Relaxed structures from a DFT study of an interstitial N2 molecule in amorphous Ga-Zn oxide (Ga:Zn = 1:1)

They can include metastable forms and reference structures, such as a clean host or a free molecule. Learned potentials proposed many of the starting structures, and made any amorphous part.

A periodic cell (Ga36N2O90Zn36), relaxed in r2SCAN:
164
Lattice="12.613 0 0 0 12.613 0 0 0 12.613" pbc="T T T"
O 4.516 8.707 0.027
O 11.917 10.638 0.031
O 10.404 0.64 0.139
O 2.547 10.461 0.248
Zn 6.108 6.973 0.335
O 12.582 7.472 0.506
O 8.653 10.927 0.64
O 6.437 1.178 0.787
Zn 6.744 3.096 0.851
O 6.977 8.645 1.023
O 0.85 3.151 1.06
Zn 9.029 5.288 1.088
O 3.838 0.133 1.216
O 11.065 5.161 1.223
Zn 9.42 1.855 1.332
Zn 3.872 2.127 1.312
O 8.5 3.501 1.332
Zn 8.937 8.735 1.307
Zn 0.18 1.37 1.442
Ga 3.425 9.236 1.481
Ga 4.399 5.288 1.66
Ga 11.929 11.048 1.82
O 0.753 12.218 1.78
O 5.179 3.597 1.935
Ga 5.592 12.552 1.917
O 5.748 6.419 2.205
Ga 0.404 7.924 2.223
O 11.191 2.103 2.336
O 2.763 5.316 2.339
O 8.73 6.76 2.363
O 2.23 8.196 2.447
Ga 8.74 11.504 2.408
Zn 2.505 12.029 2.446
Ga 1.847 3.798 2.469
Ga 11.421 3.901 2.504
O 8.658 0.766 2.83
Zn 6.563 9.546 2.842
O 12.316 9.544 2.829
O 4.592 9.675 2.846
O 6.806 11.482 2.764
O 10.612 11.748 2.836
O 2.736 2.233 2.911
O 8.771 9.662 3.031
Ga 7.127 6.766 3.373
O 5.211 0.95 3.528
O 0.367 4.208 3.478
Zn 10.346 6.434 3.482
O 12.249 6.846 3.526
Zn 10.468 0.852 3.709
Zn 5.853 3.762 3.745
O 10.224 4.424 3.869
Zn 7.129 0.855 4.032
O 2.755 11.217 4.122
N 0.48 1.481 4.26
Zn 2.433 7.737 4.336
Ga 3.791 1.792 4.405
O 6.925 8.311 4.402
O 6.897 5.329 4.508
Zn 8.481 4.089 4.618
Ga 4.164 10.181 4.6
Ga 0.457 5.625 4.67
Ga 12.228 9.96 4.669
O 7.212 2.688 4.765
Ga 8.883 8.968 4.754
O 9.494 7.22 5.021
N 0.372 2.23 5.053
O 4.439 3.432 5.087
O 2.142 6.034 5.159
O 10.521 9.831 5.272
O 12.609 11.65 5.273
O 0.827 8.761 5.372
O 10.359 1.643 5.505
O 2.805 1.039 5.679
Zn 10.826 3.55 5.669
O 3.528 8.723 5.673
O 5.526 10.632 5.727
Zn 1.847 12.039 5.653
O 7.666 12.573 5.714
Zn 3.23 4.707 6.036
O 12.13 4.909 6.08
Zn 5.985 2.723 6.33
Zn 6.354 5.698 6.358
Zn 6.498 8.945 6.389
O 8.289 9.674 6.435
Ga 8.973 0.916 6.53
O 9.238 4.541 6.501
Zn 11.776 0.149 6.58
Ga 9.259 6.41 6.634
Ga 1.947 9.251 6.702
Ga 6.142 12.084 6.659
Ga 9.889 10.411 6.908
O 5.308 1.101 6.95
O 7.588 6.958 7.139
O 4.519 5.798 7.192
O 2.136 10.939 7.318
Zn 2.282 1.721 7.4
O 2.352 3.657 7.397
O 10.036 12.193 7.351
O 0.429 1.088 7.549
O 6.512 4.113 7.526
Zn 4.036 7.63 7.559
Ga 11.939 5.322 7.837
O 10.732 6.734 7.772
O 8.525 1.786 8.052
Zn 8.358 3.708 8.096
O 5.604 8.613 8.135
O 2.244 8.181 8.161
O 11.022 9.8 8.204
O 5.995 11.865 8.519
O 11.262 3.825 8.673
Ga 5.066 4.706 8.71
O 3.082 0.571 8.806
Ga 4.902 0.865 8.789
O 0.807 5.799 8.813
Zn 12.354 2.139 8.923
Ga 1.979 4.314 9.033
Zn 7.061 7.467 8.977
Ga 10.717 8.162 8.955
Ga 2.345 11.532 9.069
O 4.776 2.855 9.177
Zn 5.501 10.192 9.313
Zn 9.223 0.585 9.378
Ga 1.162 7.501 9.493
O 8.995 7.872 9.634
Zn 11.649 11.206 9.573
O 6.213 5.823 9.727
O 11.148 0.735 9.805
O 3.448 5.072 9.857
O 1.206 2.971 10.004
O 8.737 4.263 9.955
O 12.186 8.229 10.089
O 0.879 11.241 10.141
O 3.705 10.702 10.196
Ga 10.547 4.194 10.36
O 9.922 10.943 10.466
O 6.769 9.379 10.663
O 5.048 0.812 10.815
Zn 8.712 9.486 10.773
Ga 7.215 4.8 10.874
O 2.318 7.54 10.92
O 8.191 0.305 11.009
Ga 4.652 2.692 10.991
O 10.995 5.838 11.09
Zn 9.352 6.84 11.331
Zn 3.092 9.217 11.295
Ga 11.518 1.372 11.49
Ga 2.951 5.887 11.482
O 11.338 3.162 11.601
O 6.236 3.438 11.6
Ga 6.576 0.331 11.77
Ga 1.385 3.015 11.862
O 1.301 5.054 11.895
O 0.652 1.077 12.032
Zn 11.713 8.841 11.978
Zn 3.892 11.826 11.981
Ga 9.489 11.872 11.983
Zn 0.938 11.626 12.113
O 3.28 2.823 12.183
O 7.788 5.987 12.196
O 9.785 8.477 12.243
Ga 6.148 9.653 12.366
Ga 12.253 5.731 12.491
O 4.451 5.847 12.511
O 5.762 11.415 12.543

A periodic cell (Ga36N2O90Zn36), relaxed in HSE06:
164
Lattice="12.613 0 0 0 12.613 0 0 0 12.613" pbc="T T T"
O 4.51 8.716 0.03
O 11.924 10.617 0.05
O 10.399 0.643 0.13
Zn 6.123 6.959 0.341
O 2.548 10.46 0.264
O 12.578 7.461 0.518
O 8.651 10.929 0.639
O 6.416 1.179 0.781
Zn 6.737 3.094 0.843
O 6.966 8.646 1.017
O 0.864 3.141 1.054
Zn 9.03 5.277 1.094
O 3.846 0.126 1.23
O 11.069 5.148 1.225
Zn 9.419 1.854 1.335
Zn 3.878 2.124 1.313
O 8.493 3.494 1.322
Zn 8.921 8.735 1.304
Zn 0.17 1.37 1.43
Ga 3.426 9.227 1.488
Ga 4.4 5.29 1.653
Ga 11.931 11.042 1.83
O 0.743 12.219 1.783
O 5.183 3.607 1.933
Ga 5.592 12.565 1.932
O 5.752 6.411 2.206
Ga 0.405 7.923 2.227
O 11.188 2.107 2.336
O 2.765 5.31 2.321
O 8.727 6.751 2.367
O 2.226 8.196 2.45
Ga 8.735 11.5 2.403
Zn 2.494 12.021 2.441
Ga 1.847 3.801 2.462
Ga 11.418 3.899 2.511
O 8.652 0.755 2.825
Zn 6.559 9.549 2.839
O 12.327 9.543 2.838
O 6.801 11.481 2.754
O 10.606 11.745 2.826
O 2.748 2.251 2.91
O 4.586 9.661 2.854
O 8.771 9.665 3.03
Ga 7.127 6.767 3.374
O 5.216 0.962 3.534
O 0.368 4.207 3.47
Zn 10.345 6.428 3.49
O 12.252 6.84 3.525
Zn 10.459 0.851 3.698
Zn 5.843 3.771 3.751
O 10.22 4.42 3.87
Zn 7.137 0.866 4.041
O 2.773 11.223 4.121
N 0.504 1.484 4.245
Zn 2.432 7.737 4.346
Ga 3.79 1.799 4.404
O 6.93 8.311 4.393
O 6.891 5.338 4.511
Zn 8.47 4.104 4.63
Ga 4.167 10.179 4.601
Ga 0.459 5.619 4.665
Ga 8.888 8.967 4.746
Ga 12.24 9.955 4.676
O 7.206 2.699 4.761
N 0.379 2.226 5.032
O 9.494 7.222 5.022
O 4.436 3.434 5.088
O 2.144 6.021 5.141
O 10.535 9.814 5.269
O 0.012 11.642 5.269
O 0.835 8.762 5.383
O 10.356 1.643 5.498
O 2.803 1.045 5.672
Zn 10.82 3.556 5.67
O 3.529 8.729 5.676
O 5.522 10.645 5.727
Zn 1.866 12.029 5.657
O 7.657 12.591 5.731
Zn 3.229 4.71 6.049
O 12.136 4.91 6.077
Zn 5.977 2.723 6.325
Zn 6.361 5.696 6.37
Zn 6.507 8.971 6.385
O 8.301 9.679 6.417
Ga 8.989 0.902 6.535
O 9.239 4.549 6.501
Zn 11.79 0.159 6.557
Ga 9.266 6.415 6.633
Ga 1.955 9.248 6.709
Ga 6.134 12.094 6.663
Ga 9.901 10.405 6.894
O 5.305 1.104 6.961
O 7.599 6.954 7.14
O 4.524 5.798 7.202
O 2.135 10.93 7.329
O 10.057 12.182 7.322
Zn 2.276 1.723 7.396
O 2.354 3.662 7.41
O 0.42 1.109 7.542
O 6.509 4.107 7.528
Zn 4.041 7.63 7.569
Ga 11.945 5.327 7.83
O 10.738 6.737 7.766
O 8.542 1.786 8.044
Zn 8.354 3.706 8.094
O 5.612 8.616 8.127
O 2.242 8.171 8.158
O 11.007 9.798 8.207
O 5.983 11.865 8.515
O 11.268 3.841 8.674
Ga 5.067 4.705 8.713
O 3.079 0.565 8.805
Ga 4.894 0.864 8.792
O 0.809 5.798 8.81
Zn 12.35 2.146 8.926
Ga 1.981 4.315 9.042
Zn 7.062 7.463 8.968
Ga 10.72 8.16 8.951
Ga 2.342 11.531 9.075
O 4.772 2.861 9.18
Zn 5.5 10.193 9.315
Zn 9.208 0.627 9.407
Ga 1.163 7.495 9.491
O 9.003 7.873 9.631
Zn 11.634 11.216 9.567
O 6.221 5.815 9.723
O 11.135 0.747 9.808
O 3.446 5.073 9.863
O 1.2 2.979 10.012
O 8.741 4.26 9.954
O 12.187 8.223 10.081
O 0.87 11.251 10.135
O 3.694 10.696 10.199
Ga 10.549 4.203 10.356
O 9.92 10.947 10.481
O 6.769 9.381 10.666
O 5.056 0.82 10.804
Zn 8.715 9.483 10.772
Ga 7.222 4.797 10.87
O 2.315 7.537 10.915
O 8.182 0.31 11.023
Ga 4.659 2.691 10.988
O 10.996 5.834 11.102
Zn 9.355 6.843 11.323
Zn 3.085 9.215 11.308
Ga 11.512 1.379 11.489
Ga 2.948 5.889 11.483
O 11.324 3.161 11.59
O 6.236 3.445 11.593
Ga 6.564 0.327 11.772
Ga 1.397 3.01 11.864
O 1.304 5.053 11.905
O 0.64 1.076 12.029
Zn 11.707 8.825 11.985
Zn 3.894 11.807 12
Ga 9.481 11.877 11.986
Zn 0.915 11.619 12.109
O 3.286 2.811 12.178
O 7.798 5.978 12.189
O 9.779 8.473 12.244
Ga 6.14 9.65 12.362
Ga 12.254 5.724 12.498
O 4.445 5.859 12.512
O 5.763 11.41 12.529
